Relaxed structures from a DFT study of W at the Σ13 (31-40)[0001] symmetric tilt grain boundary in hcp Ru

They can include metastable forms and reference structures, such as a clean host or a free molecule. Learned potentials proposed many of the starting structures, and made any amorphous part.

A periodic cell (Ru143W), relaxed in r2SCAN with the first 24 atoms held:
144
Lattice="8.5247 0 0 4.2623 9.7498 0 0 0 23.9904" pbc="T T T"
Ru 3.197 2.252 0.565
Ru 7.459 2.252 0.565
Ru 5.328 8.077 0.669
Ru 9.591 8.077 0.669
Ru 7.459 9.561 0.87
Ru 11.722 9.561 0.87
Ru 5.328 5.434 0.982
Ru 9.591 5.434 0.982
Ru 3.197 6.902 1.822
Ru 7.459 6.902 1.822
Ru 5.328 2.799 1.96
Ru 9.591 2.799 1.96
Ru 5.328 7.674 22.031
Ru 9.591 7.674 22.031
Ru 3.197 2.027 22.169
Ru 7.459 2.027 22.169
Ru 1.066 0.559 23.008
Ru 5.328 0.559 23.008
Ru 3.197 4.686 23.12
Ru 7.459 4.686 23.12
Ru 5.328 3.202 23.321
Ru 9.591 3.202 23.321
Ru 3.197 7.127 23.426
Ru 7.459 7.127 23.426
Ru 3.198 4.313 2.216
Ru 7.458 4.313 2.216
Ru 1.066 0.193 2.477
Ru 5.328 0.192 2.481
Ru 3.199 1.637 3.038
Ru 7.46 1.637 3.038
Ru 5.328 7.29 3.233
Ru 9.591 7.291 3.235
Ru 7.46 8.795 3.577
Ru 11.723 8.796 3.577
Ru 5.329 4.686 3.742
Ru 9.591 4.688 3.738
Ru 3.198 6.154 4.317
Ru 7.46 6.154 4.317
Ru 1.067 2.054 4.523
Ru 5.329 2.053 4.529
Ru 3.198 3.556 4.858
Ru 7.46 3.556 4.858
Ru 5.33 9.194 5.079
Ru 9.592 9.192 5.078
Ru 3.197 0.927 5.622
Ru 7.461 0.927 5.621
Ru 5.329 6.556 5.813
Ru 9.591 6.56 5.812
Ru 7.458 8.065 6.175
Ru 11.725 8.065 6.176
Ru 5.33 3.945 6.373
Ru 9.592 3.945 6.372
Ru 3.197 5.433 6.912
Ru 7.461 5.433 6.912
Ru 1.068 1.329 7.13
Ru 5.33 1.329 7.133
Ru 3.196 2.818 7.466
Ru 7.463 2.818 7.466
Ru 5.33 8.464 7.674
Ru 9.592 8.46 7.674
Ru 3.201 0.191 8.249
Ru 7.458 0.191 8.249
Ru 5.33 5.826 8.402
Ru 9.592 5.837 8.411
Ru 7.459 7.333 8.758
Ru 11.725 7.334 8.758
Ru 5.33 3.237 8.944
Ru 9.592 3.245 8.943
Ru 3.2 4.692 9.505
Ru 7.46 4.692 9.505
W 1.067 0.543 9.83
Ru 5.33 0.569 9.786
Ru 3.204 2.095 10.05
Ru 7.456 2.096 10.049
Ru 5.33 7.695 10.173
Ru 9.593 7.72 10.169
Ru 7.459 9.194 11.016
Ru 11.725 9.194 11.015
Ru 5.33 5.05 11.126
Ru 9.592 5.077 11.101
Ru 3.2 6.542 11.33
Ru 7.458 6.541 11.329
Ru 5.33 2.623 11.441
Ru 9.593 2.646 11.451
Ru 5.33 7.49 12.564
Ru 9.591 7.492 12.561
Ru 3.198 1.673 12.667
Ru 7.462 1.673 12.667
Ru 1.067 0.187 12.859
Ru 5.33 0.183 12.875
Ru 3.19 4.312 12.977
Ru 7.468 4.312 12.977
Ru 5.33 2.844 13.825
Ru 9.592 2.834 13.834
Ru 3.198 6.945 13.957
Ru 7.462 6.945 13.957
Ru 5.329 5.433 14.214
Ru 9.591 5.43 14.217
Ru 7.459 9.551 14.476
Ru 11.724 9.551 14.476
Ru 5.33 8.104 15.042
Ru 9.592 8.106 15.038
Ru 3.2 2.455 15.238
Ru 7.459 2.455 15.238
Ru 1.066 0.947 15.578
Ru 5.329 0.95 15.575
Ru 3.198 5.059 15.741
Ru 7.46 5.059 15.741
Ru 5.329 3.591 16.322
Ru 9.591 3.592 16.323
Ru 7.461 7.692 16.529
Ru 11.722 7.692 16.529
Ru 5.328 6.189 16.858
Ru 9.591 6.189 16.858
Ru 3.198 0.553 17.075
Ru 7.459 0.553 17.075
Ru 5.329 8.82 17.621
Ru 9.591 8.821 17.62
Ru 3.198 3.187 17.818
Ru 7.46 3.187 17.818
Ru 1.066 1.68 18.174
Ru 5.329 1.681 18.175
Ru 3.198 5.797 18.371
Ru 7.46 5.797 18.371
Ru 5.33 4.315 18.917
Ru 9.592 4.315 18.917
Ru 7.46 8.428 19.132
Ru 11.723 8.428 19.132
Ru 5.329 6.926 19.461
Ru 9.591 6.926 19.461
Ru 3.197 1.277 19.671
Ru 7.46 1.277 19.671
Ru 5.329 9.559 20.248
Ru 9.591 9.559 20.248
Ru 3.198 3.919 20.416
Ru 7.46 3.919 20.416
Ru 1.066 2.413 20.756
Ru 5.328 2.413 20.756
Ru 3.197 6.512 20.951
Ru 7.46 6.512 20.951
Ru 5.328 5.068 21.511
Ru 9.591 5.068 21.511
Ru 7.46 9.188 21.776
Ru 11.722 9.189 21.776

A periodic cell (Ru143W), relaxed in r2SCAN with the first 24 atoms held:
144
Lattice="8.5247 0 0 4.2623 9.7498 0 0 0 23.9904" pbc="T T T"
Ru 3.197 2.252 0.565
Ru 7.459 2.252 0.565
Ru 5.328 8.077 0.669
Ru 9.591 8.077 0.669
Ru 7.459 9.561 0.87
Ru 11.722 9.561 0.87
Ru 5.328 5.434 0.982
Ru 9.591 5.434 0.982
Ru 3.197 6.902 1.822
Ru 7.459 6.902 1.822
Ru 5.328 2.799 1.96
Ru 9.591 2.799 1.96
Ru 5.328 7.674 22.031
Ru 9.591 7.674 22.031
Ru 3.197 2.027 22.169
Ru 7.459 2.027 22.169
Ru 1.066 0.559 23.008
Ru 5.328 0.559 23.008
Ru 3.197 4.686 23.12
Ru 7.459 4.686 23.12
Ru 5.328 3.202 23.321
Ru 9.591 3.202 23.321
Ru 3.197 7.127 23.426
Ru 7.459 7.127 23.426
Ru 3.197 4.313 2.216
Ru 7.459 4.312 2.215
Ru 1.065 0.191 2.479
Ru 5.329 0.191 2.479
Ru 3.198 1.633 3.04
Ru 7.46 1.635 3.04
Ru 5.329 7.286 3.233
Ru 9.59 7.286 3.233
Ru 7.46 8.792 3.571
Ru 11.722 8.791 3.579
Ru 5.329 4.683 3.742
Ru 9.591 4.683 3.741
Ru 3.198 6.15 4.316
Ru 7.46 6.151 4.317
Ru 1.066 2.05 4.53
Ru 5.329 2.05 4.53
Ru 3.198 3.552 4.856
Ru 7.46 3.552 4.858
Ru 5.332 9.191 5.073
Ru 9.589 9.191 5.073
Ru 3.197 0.923 5.625
Ru 7.46 0.922 5.622
Ru 5.326 6.555 5.815
Ru 9.593 6.554 5.815
Ru 7.46 8.06 6.17
Ru 11.723 8.063 6.169
Ru 5.329 3.943 6.369
Ru 9.593 3.943 6.369
Ru 3.198 5.429 6.914
Ru 7.46 5.427 6.911
Ru 1.065 1.309 7.135
Ru 5.331 1.309 7.135
Ru 3.198 2.809 7.46
Ru 7.461 2.817 7.461
Ru 5.325 8.465 7.668
Ru 9.595 8.465 7.668
Ru 3.198 0.18 8.251
Ru 7.46 0.182 8.252
Ru 5.328 5.823 8.414
Ru 9.593 5.822 8.414
Ru 7.461 7.32 8.732
Ru 11.723 7.324 8.767
Ru 5.332 3.23 8.952
Ru 9.589 3.23 8.952
Ru 3.199 4.669 9.492
Ru 7.461 4.679 9.492
Ru 1.062 0.553 9.781
Ru 5.335 0.553 9.78
Ru 3.199 2.056 10.032
Ru 7.461 2.075 10.036
Ru 5.356 7.722 10.162
Ru 9.566 7.722 10.162
Ru 7.46 9.202 11.049
Ru 5.345 5.062 11.124
Ru 9.578 5.062 11.123
Ru 11.722 9.204 11.081
W 3.197 6.514 11.343
Ru 7.46 6.557 11.32
Ru 5.315 2.618 11.43
Ru 9.607 2.618 11.43
Ru 5.36 7.512 12.562
Ru 9.562 7.512 12.562
Ru 3.199 1.675 12.673
Ru 7.461 1.697 12.668
Ru 1.062 0.209 12.878
Ru 5.335 0.21 12.878
Ru 3.198 4.317 12.981
Ru 7.461 4.334 12.993
Ru 5.333 2.854 13.821
Ru 9.589 2.854 13.821
Ru 7.461 6.949 13.971
Ru 3.199 6.96 13.951
Ru 5.329 5.448 14.213
Ru 9.592 5.448 14.213
Ru 7.46 9.56 14.478
Ru 11.723 9.573 14.476
Ru 5.323 8.115 15.042
Ru 9.598 8.115 15.042
Ru 3.198 2.457 15.243
Ru 7.46 2.463 15.239
Ru 1.066 0.958 15.575
Ru 5.329 0.958 15.575
Ru 3.198 5.066 15.739
Ru 7.46 5.068 15.746
Ru 5.329 3.599 16.321
Ru 9.591 3.599 16.321
Ru 7.46 7.699 16.531
Ru 11.723 7.704 16.537
Ru 5.326 6.197 16.859
Ru 9.594 6.197 16.859
Ru 3.197 0.561 17.073
Ru 7.46 0.562 17.076
Ru 5.332 8.829 17.623
Ru 9.588 8.83 17.623
Ru 3.198 3.194 17.818
Ru 7.46 3.193 17.818
Ru 1.066 1.688 18.175
Ru 5.329 1.688 18.175
Ru 3.198 5.802 18.371
Ru 7.46 5.803 18.37
Ru 5.329 4.32 18.918
Ru 9.592 4.32 18.918
Ru 7.46 8.431 19.135
Ru 11.723 8.432 19.129
Ru 5.329 6.931 19.461
Ru 9.59 6.931 19.461
Ru 3.197 1.28 19.671
Ru 7.46 1.281 19.671
Ru 5.328 9.561 20.249
Ru 9.592 9.561 20.249
Ru 3.198 3.921 20.417
Ru 7.46 3.922 20.418
Ru 1.066 2.416 20.756
Ru 5.329 2.416 20.756
Ru 3.197 6.515 20.95
Ru 7.46 6.515 20.951
Ru 5.328 5.069 21.511
Ru 9.591 5.069 21.511
Ru 7.46 9.19 21.777
Ru 11.722 9.189 21.779

A periodic cell (Ru143W), relaxed in r2SCAN with the first 24 atoms held:
144
Lattice="8.5247 0 0 4.2623 9.7498 0 0 0 23.9904" pbc="T T T"
Ru 3.197 2.252 0.565
Ru 7.459 2.252 0.565
Ru 5.328 8.077 0.669
Ru 9.591 8.077 0.669
Ru 7.459 9.561 0.87
Ru 11.722 9.561 0.87
Ru 5.328 5.434 0.982
Ru 9.591 5.434 0.982
Ru 3.197 6.902 1.822
Ru 7.459 6.902 1.822
Ru 5.328 2.799 1.96
Ru 9.591 2.799 1.96
Ru 5.328 7.674 22.031
Ru 9.591 7.674 22.031
Ru 3.197 2.027 22.169
Ru 7.459 2.027 22.169
Ru 1.066 0.559 23.008
Ru 5.328 0.559 23.008
Ru 3.197 4.686 23.12
Ru 7.459 4.686 23.12
Ru 5.328 3.202 23.321
Ru 9.591 3.202 23.321
Ru 3.197 7.127 23.426
Ru 7.459 7.127 23.426
Ru 3.196 4.314 2.217
Ru 7.46 4.314 2.217
Ru 1.066 0.191 2.479
Ru 5.329 0.19 2.48
Ru 3.198 1.634 3.039
Ru 7.46 1.634 3.039
Ru 5.328 7.286 3.235
Ru 9.591 7.285 3.235
Ru 7.46 8.792 3.575
Ru 11.722 8.792 3.575
Ru 5.329 4.682 3.743
Ru 9.591 4.681 3.747
Ru 3.199 6.15 4.321
Ru 7.459 6.15 4.321
Ru 1.067 2.048 4.528
Ru 5.329 2.049 4.531
Ru 3.199 3.551 4.855
Ru 7.459 3.551 4.854
Ru 5.33 9.188 5.075
Ru 9.592 9.189 5.076
Ru 3.198 0.922 5.622
Ru 7.46 0.922 5.622
Ru 5.329 6.557 5.821
Ru 9.591 6.555 5.817
Ru 7.462 8.06 6.173
Ru 11.722 8.06 6.173
Ru 5.33 3.946 6.367
Ru 9.592 3.942 6.364
Ru 3.196 5.426 6.918
Ru 7.461 5.426 6.918
Ru 1.067 1.313 7.135
Ru 5.329 1.315 7.134
Ru 3.201 2.82 7.461
Ru 7.458 2.82 7.461
Ru 5.329 8.462 7.668
Ru 9.592 8.463 7.67
Ru 3.202 0.178 8.239
Ru 7.457 0.178 8.239
Ru 5.329 5.819 8.419
Ru 9.592 5.824 8.422
Ru 7.462 7.325 8.757
Ru 11.723 7.326 8.757
Ru 9.592 3.246 8.943
Ru 5.33 3.242 8.956
Ru 3.197 4.675 9.525
Ru 7.463 4.675 9.525
Ru 1.067 0.522 9.767
Ru 5.33 0.532 9.782
Ru 3.21 2.056 10.024
Ru 7.45 2.056 10.024
Ru 5.33 7.711 10.174
Ru 9.593 7.717 10.173
Ru 7.455 9.197 11.008
Ru 11.728 9.196 11.008
Ru 5.331 5.045 11.117
Ru 9.592 5.069 11.13
Ru 3.207 6.551 11.329
Ru 7.452 6.552 11.329
Ru 5.33 2.604 11.428
W 9.592 2.602 11.425
Ru 5.33 7.483 12.563
Ru 9.593 7.491 12.56
Ru 3.224 1.678 12.675
Ru 7.435 1.678 12.675
Ru 1.067 0.173 12.869
Ru 5.33 0.156 12.873
Ru 3.186 4.334 12.962
Ru 7.472 4.334 12.961
Ru 5.33 2.868 13.818
Ru 9.592 2.859 13.826
Ru 3.198 6.952 13.961
Ru 7.463 6.952 13.961
Ru 5.329 5.437 14.219
Ru 9.591 5.443 14.22
Ru 7.461 9.557 14.478
Ru 11.722 9.557 14.478
Ru 5.33 8.117 15.035
Ru 9.592 8.116 15.039
Ru 3.202 2.464 15.233
Ru 7.457 2.464 15.233
Ru 1.066 0.956 15.57
Ru 5.329 0.96 15.571
Ru 3.196 5.062 15.745
Ru 7.462 5.062 15.745
Ru 5.329 3.597 16.325
Ru 9.591 3.597 16.334
Ru 7.46 7.698 16.53
Ru 11.724 7.699 16.53
Ru 5.329 6.195 16.856
Ru 9.591 6.195 16.857
Ru 3.198 0.56 17.071
Ru 7.459 0.56 17.071
Ru 5.329 8.826 17.621
Ru 9.591 8.826 17.618
Ru 3.2 3.19 17.821
Ru 7.458 3.19 17.821
Ru 1.066 1.684 18.175
Ru 5.329 1.685 18.173
Ru 3.198 5.803 18.368
Ru 7.46 5.803 18.368
Ru 5.329 4.32 18.917
Ru 9.592 4.318 18.912
Ru 7.461 8.432 19.132
Ru 11.722 8.432 19.132
Ru 5.329 6.93 19.46
Ru 9.591 6.929 19.461
Ru 3.198 1.279 19.671
Ru 7.46 1.279 19.671
Ru 5.329 9.561 20.249
Ru 9.591 9.561 20.249
Ru 3.197 3.921 20.416
Ru 7.461 3.921 20.416
Ru 1.066 2.415 20.756
Ru 5.329 2.415 20.756
Ru 3.197 6.514 20.95
Ru 7.46 6.514 20.95
Ru 5.328 5.069 21.512
Ru 9.591 5.07 21.513
Ru 7.46 9.189 21.776
Ru 11.722 9.189 21.776

A periodic cell (Ru143W), relaxed in r2SCAN with the first 24 atoms held:
144
Lattice="8.5247 0 0 4.2623 9.7498 0 0 0 23.9904" pbc="T T T"
Ru 3.197 2.252 0.565
Ru 7.459 2.252 0.565
Ru 5.328 8.077 0.669
Ru 9.591 8.077 0.669
Ru 7.459 9.561 0.87
Ru 11.722 9.561 0.87
Ru 5.328 5.434 0.982
Ru 9.591 5.434 0.982
Ru 3.197 6.902 1.822
Ru 7.459 6.902 1.822
Ru 5.328 2.799 1.96
Ru 9.591 2.799 1.96
Ru 5.328 7.674 22.031
Ru 9.591 7.674 22.031
Ru 3.197 2.027 22.169
Ru 7.459 2.027 22.169
Ru 1.066 0.559 23.008
Ru 5.328 0.559 23.008
Ru 3.197 4.686 23.12
Ru 7.459 4.686 23.12
Ru 5.328 3.202 23.321
Ru 9.591 3.202 23.321
Ru 3.197 7.127 23.426
Ru 7.459 7.127 23.426
Ru 3.197 4.313 2.216
Ru 7.459 4.313 2.216
Ru 1.066 0.191 2.482
Ru 5.328 0.191 2.481
Ru 3.198 1.634 3.04
Ru 7.46 1.635 3.042
Ru 5.328 7.286 3.234
Ru 9.591 7.286 3.234
Ru 7.46 8.793 3.576
Ru 11.722 8.793 3.575
Ru 5.329 4.683 3.743
Ru 9.591 4.683 3.743
Ru 3.198 6.151 4.318
Ru 7.46 6.151 4.32
Ru 1.067 2.049 4.53
Ru 5.328 2.049 4.53
Ru 3.198 3.552 4.862
Ru 7.46 3.552 4.859
Ru 5.33 9.187 5.076
Ru 9.591 9.187 5.076
Ru 3.197 0.919 5.622
Ru 7.46 0.921 5.616
Ru 5.327 6.554 5.818
Ru 9.592 6.554 5.818
Ru 7.461 8.058 6.177
Ru 11.723 8.06 6.179
Ru 5.329 3.94 6.373
Ru 9.592 3.94 6.373
Ru 3.198 5.423 6.914
Ru 7.46 5.425 6.914
Ru 1.065 1.311 7.134
Ru 5.332 1.312 7.135
Ru 3.198 2.809 7.464
Ru 7.46 2.813 7.463
Ru 5.328 8.465 7.679
Ru 9.593 8.465 7.679
Ru 7.46 0.173 8.238
Ru 3.198 0.178 8.255
Ru 5.327 5.815 8.409
Ru 9.595 5.815 8.409
Ru 7.461 7.323 8.748
Ru 11.723 7.333 8.758
Ru 5.332 3.224 8.952
Ru 9.588 3.223 8.952
Ru 3.199 4.669 9.504
Ru 7.461 4.676 9.511
Ru 1.054 0.543 9.801
Ru 5.342 0.544 9.801
Ru 3.199 2.068 10.039
Ru 7.461 2.063 10.042
Ru 5.343 7.696 10.169
Ru 9.58 7.697 10.169
Ru 7.46 9.186 11.013
Ru 5.332 5.06 11.13
Ru 9.589 5.06 11.13
W 11.723 9.182 11.124
Ru 3.197 6.52 11.324
Ru 7.46 6.543 11.336
Ru 5.331 2.628 11.43
Ru 9.591 2.628 11.43
Ru 5.319 7.498 12.558
Ru 9.602 7.497 12.558
Ru 3.198 1.69 12.66
Ru 7.46 1.691 12.675
Ru 1.075 0.209 12.852
Ru 5.321 0.209 12.852
Ru 3.197 4.325 12.994
Ru 7.459 4.34 12.983
Ru 5.328 2.854 13.821
Ru 9.593 2.854 13.821
Ru 3.198 6.959 13.954
Ru 7.461 6.957 13.957
Ru 5.327 5.447 14.217
Ru 9.593 5.447 14.217
Ru 7.46 9.564 14.481
Ru 11.722 9.562 14.465
Ru 5.328 8.115 15.035
Ru 9.593 8.115 15.035
Ru 3.198 2.46 15.236
Ru 7.46 2.461 15.24
Ru 1.063 0.959 15.574
Ru 5.332 0.959 15.574
Ru 3.197 5.07 15.741
Ru 7.46 5.07 15.738
Ru 5.329 3.598 16.318
Ru 9.591 3.598 16.318
Ru 7.46 7.7 16.525
Ru 11.722 7.7 16.525
Ru 5.328 6.199 16.857
Ru 9.591 6.198 16.857
Ru 3.197 0.56 17.071
Ru 7.459 0.559 17.076
Ru 5.328 8.827 17.618
Ru 9.592 8.827 17.618
Ru 3.198 3.193 17.815
Ru 7.46 3.193 17.816
Ru 1.067 1.686 18.173
Ru 5.328 1.686 18.173
Ru 3.198 5.804 18.369
Ru 7.46 5.803 18.369
Ru 5.329 4.319 18.916
Ru 9.591 4.319 18.916
Ru 7.46 8.432 19.131
Ru 11.723 8.432 19.131
Ru 5.329 6.93 19.46
Ru 9.591 6.93 19.46
Ru 3.197 1.281 19.669
Ru 7.46 1.281 19.669
Ru 5.329 9.562 20.248
Ru 9.591 9.562 20.248
Ru 3.198 3.922 20.415
Ru 7.46 3.922 20.415
Ru 1.066 2.416 20.755
Ru 5.328 2.416 20.754
Ru 7.46 6.515 20.95
Ru 3.197 6.514 20.95
Ru 5.328 5.069 21.51
Ru 9.591 5.069 21.511
Ru 7.46 9.189 21.775
Ru 11.722 9.189 21.775

A periodic cell (Ru143W), relaxed in r2SCAN with the first 24 atoms held:
144
Lattice="8.5247 0 0 4.2623 9.7498 0 0 0 23.9904" pbc="T T T"
Ru 3.197 2.252 0.565
Ru 7.459 2.252 0.565
Ru 5.328 8.077 0.669
Ru 9.591 8.077 0.669
Ru 7.459 9.561 0.87
Ru 11.722 9.561 0.87
Ru 5.328 5.434 0.982
Ru 9.591 5.434 0.982
Ru 3.197 6.902 1.822
Ru 7.459 6.902 1.822
Ru 5.328 2.799 1.96
Ru 9.591 2.799 1.96
Ru 5.328 7.674 22.031
Ru 9.591 7.674 22.031
Ru 3.197 2.027 22.169
Ru 7.459 2.027 22.169
Ru 1.066 0.559 23.008
Ru 5.328 0.559 23.008
Ru 3.197 4.686 23.12
Ru 7.459 4.686 23.12
Ru 5.328 3.202 23.321
Ru 9.591 3.202 23.321
Ru 3.197 7.127 23.426
Ru 7.459 7.127 23.426
Ru 3.197 4.312 2.211
Ru 7.459 4.312 2.214
Ru 1.066 0.193 2.48
Ru 5.329 0.192 2.48
Ru 3.198 1.636 3.038
Ru 7.46 1.638 3.04
Ru 5.329 7.289 3.231
Ru 9.59 7.288 3.231
Ru 7.46 8.794 3.578
Ru 11.722 8.795 3.573
Ru 5.329 4.684 3.742
Ru 9.592 4.684 3.742
Ru 3.198 6.155 4.312
Ru 7.46 6.152 4.319
Ru 1.068 2.05 4.53
Ru 5.327 2.05 4.529
Ru 3.197 3.555 4.864
Ru 7.46 3.553 4.861
Ru 5.33 9.187 5.077
Ru 9.592 9.187 5.076
Ru 3.198 0.919 5.62
Ru 7.46 0.922 5.617
Ru 5.326 6.555 5.819
Ru 9.594 6.556 5.819
Ru 7.461 8.057 6.175
Ru 11.723 8.059 6.178
Ru 5.326 3.947 6.375
Ru 9.595 3.947 6.375
Ru 3.198 5.421 6.903
Ru 7.46 5.424 6.913
Ru 1.069 1.314 7.128
Ru 5.328 1.314 7.128
Ru 7.461 2.819 7.449
Ru 3.199 2.823 7.46
Ru 5.328 8.466 7.674
Ru 9.594 8.466 7.675
Ru 3.198 0.18 8.244
Ru 7.46 0.193 8.246
Ru 5.326 5.824 8.418
Ru 9.595 5.824 8.418
Ru 7.461 7.336 8.766
Ru 11.724 7.332 8.769
Ru 5.347 3.219 8.957
Ru 9.575 3.219 8.957
Ru 7.461 4.679 9.516
W 3.199 4.676 9.589
Ru 1.061 0.555 9.775
Ru 5.336 0.555 9.775
Ru 3.199 2.038 10.033
Ru 7.461 2.077 10.047
Ru 5.327 7.716 10.173
Ru 9.597 7.716 10.173
Ru 7.461 9.188 11.007
Ru 11.723 9.204 11.014
Ru 5.359 5.065 11.151
Ru 9.564 5.066 11.151
Ru 3.198 6.569 11.346
Ru 7.46 6.566 11.323
Ru 5.309 2.615 11.43
Ru 9.613 2.615 11.431
Ru 5.335 7.505 12.566
Ru 9.588 7.505 12.566
Ru 3.198 1.665 12.673
Ru 7.46 1.679 12.659
Ru 1.065 0.195 12.864
Ru 5.332 0.195 12.864
Ru 3.197 4.308 12.954
Ru 7.461 4.319 13.007
Ru 5.334 2.844 13.818
Ru 9.587 2.843 13.819
Ru 3.199 6.95 13.966
Ru 7.461 6.95 13.96
Ru 5.328 5.435 14.209
Ru 9.593 5.436 14.209
Ru 7.46 9.555 14.478
Ru 11.723 9.557 14.476
Ru 5.329 8.109 15.042
Ru 9.592 8.109 15.042
Ru 3.198 2.461 15.232
Ru 7.46 2.461 15.232
Ru 1.066 0.954 15.574
Ru 5.329 0.954 15.573
Ru 3.198 5.062 15.742
Ru 7.46 5.067 15.741
Ru 5.328 3.596 16.318
Ru 9.593 3.596 16.318
Ru 7.46 7.694 16.531
Ru 11.723 7.697 16.53
Ru 5.328 6.194 16.861
Ru 9.591 6.194 16.861
Ru 3.197 0.557 17.073
Ru 7.46 0.558 17.074
Ru 5.329 8.824 17.62
Ru 9.591 8.824 17.62
Ru 3.198 3.189 17.816
Ru 7.46 3.19 17.815
Ru 1.067 1.684 18.173
Ru 5.329 1.684 18.173
Ru 3.198 5.8 18.37
Ru 7.46 5.8 18.371
Ru 5.33 4.317 18.916
Ru 9.592 4.317 18.916
Ru 7.46 8.431 19.131
Ru 11.723 8.431 19.131
Ru 5.329 6.928 19.46
Ru 9.591 6.928 19.46
Ru 3.198 1.28 19.67
Ru 7.46 1.28 19.67
Ru 5.329 9.561 20.249
Ru 9.591 9.561 20.249
Ru 3.198 3.921 20.415
Ru 7.46 3.921 20.416
Ru 1.066 2.414 20.756
Ru 5.329 2.414 20.755
Ru 3.197 6.514 20.951
Ru 7.46 6.514 20.952
Ru 5.328 5.069 21.51
Ru 9.591 5.069 21.511
Ru 7.46 9.189 21.777
Ru 11.722 9.189 21.777

A periodic cell (Ru143W), relaxed in r2SCAN with the first 24 atoms held:
144
Lattice="8.5247 0 0 4.2623 9.7498 0 0 0 23.9904" pbc="T T T"
Ru 3.197 2.252 0.565
Ru 7.459 2.252 0.565
Ru 5.328 8.077 0.669
Ru 9.591 8.077 0.669
Ru 7.459 9.561 0.87
Ru 11.722 9.561 0.87
Ru 5.328 5.434 0.982
Ru 9.591 5.434 0.982
Ru 3.197 6.902 1.822
Ru 7.459 6.902 1.822
Ru 5.328 2.799 1.96
Ru 9.591 2.799 1.96
Ru 5.328 7.674 22.031
Ru 9.591 7.674 22.031
Ru 3.197 2.027 22.169
Ru 7.459 2.027 22.169
Ru 1.066 0.559 23.008
Ru 5.328 0.559 23.008
Ru 3.197 4.686 23.12
Ru 7.459 4.686 23.12
Ru 5.328 3.202 23.321
Ru 9.591 3.202 23.321
Ru 3.197 7.127 23.426
Ru 7.459 7.127 23.426
Ru 3.197 4.313 2.219
Ru 7.459 4.313 2.218
Ru 1.066 0.192 2.48
Ru 5.329 0.194 2.477
Ru 3.198 1.635 3.039
Ru 7.46 1.635 3.039
Ru 5.328 7.286 3.234
Ru 9.591 7.285 3.228
Ru 7.461 8.793 3.575
Ru 11.722 8.793 3.575
Ru 5.329 4.681 3.747
Ru 9.591 4.683 3.745
Ru 3.198 6.152 4.323
Ru 7.46 6.152 4.322
Ru 1.066 2.046 4.527
Ru 5.329 2.049 4.528
Ru 3.195 3.551 4.86
Ru 7.462 3.551 4.86
Ru 5.33 9.184 5.076
Ru 9.592 9.185 5.076
Ru 3.198 0.922 5.622
Ru 7.46 0.922 5.622
Ru 5.329 6.567 5.821
Ru 9.591 6.568 5.816
Ru 7.463 8.059 6.178
Ru 11.722 8.06 6.178
Ru 5.33 3.931 6.376
Ru 9.592 3.935 6.374
Ru 3.205 5.426 6.912
Ru 7.453 5.426 6.912
Ru 1.067 1.315 7.131
Ru 5.33 1.322 7.133
Ru 3.197 2.821 7.468
Ru 7.462 2.821 7.468
Ru 5.33 8.47 7.663
Ru 9.592 8.476 7.664
Ru 3.2 0.186 8.251
Ru 7.46 0.186 8.251
Ru 5.33 5.823 8.42
W 9.592 5.809 8.444
Ru 3.208 7.339 8.769
Ru 7.452 7.339 8.769
Ru 5.329 3.223 8.948
Ru 9.592 3.207 8.952
Ru 3.208 4.67 9.536
Ru 7.451 4.671 9.534
Ru 1.068 0.546 9.783
Ru 5.33 0.556 9.78
Ru 3.201 2.059 10.038
Ru 7.46 2.06 10.038
Ru 5.331 7.713 10.184
Ru 9.593 7.725 10.192
Ru 7.453 9.192 11.029
Ru 11.731 9.193 11.029
Ru 5.33 5.084 11.169
Ru 9.592 5.073 11.155
Ru 3.199 6.551 11.333
Ru 7.46 6.551 11.332
Ru 5.33 2.631 11.429
Ru 9.593 2.621 11.432
Ru 5.33 7.506 12.569
Ru 9.592 7.499 12.575
Ru 3.199 1.68 12.667
Ru 7.461 1.68 12.666
Ru 1.067 0.201 12.869
Ru 5.33 0.199 12.859
Ru 3.201 4.322 12.981
Ru 7.456 4.322 12.981
Ru 5.33 2.847 13.819
Ru 9.592 2.852 13.82
Ru 3.199 6.955 13.962
Ru 7.461 6.954 13.962
Ru 5.329 5.44 14.216
Ru 9.591 5.439 14.217
Ru 7.462 9.561 14.476
Ru 11.722 9.561 14.476
Ru 5.33 8.115 15.043
Ru 9.592 8.115 15.045
Ru 3.199 2.464 15.234
Ru 7.46 2.464 15.234
Ru 1.066 0.958 15.573
Ru 5.329 0.958 15.574
Ru 3.198 5.067 15.743
Ru 7.46 5.067 15.743
Ru 5.329 3.598 16.319
Ru 9.591 3.598 16.319
Ru 7.46 7.699 16.531
Ru 11.723 7.699 16.531
Ru 5.328 6.197 16.86
Ru 9.591 6.197 16.86
Ru 3.197 0.56 17.074
Ru 7.46 0.56 17.074
Ru 5.329 8.827 17.621
Ru 9.591 8.826 17.621
Ru 3.198 3.192 17.816
Ru 7.46 3.192 17.816
Ru 1.067 1.687 18.174
Ru 5.329 1.686 18.173
Ru 3.198 5.802 18.371
Ru 7.46 5.802 18.371
Ru 5.33 4.319 18.916
Ru 9.592 4.319 18.916
Ru 7.46 8.432 19.133
Ru 11.723 8.433 19.133
Ru 5.329 6.93 19.462
Ru 9.591 6.93 19.462
Ru 3.198 1.281 19.67
Ru 7.46 1.281 19.67
Ru 5.329 9.562 20.249
Ru 9.591 9.562 20.249
Ru 3.198 3.921 20.416
Ru 7.46 3.921 20.416
Ru 1.066 2.416 20.756
Ru 5.328 2.416 20.756
Ru 3.197 6.514 20.951
Ru 7.459 6.514 20.951
Ru 5.328 5.069 21.511
Ru 9.591 5.069 21.511
Ru 7.46 9.189 21.776
Ru 11.722 9.19 21.776
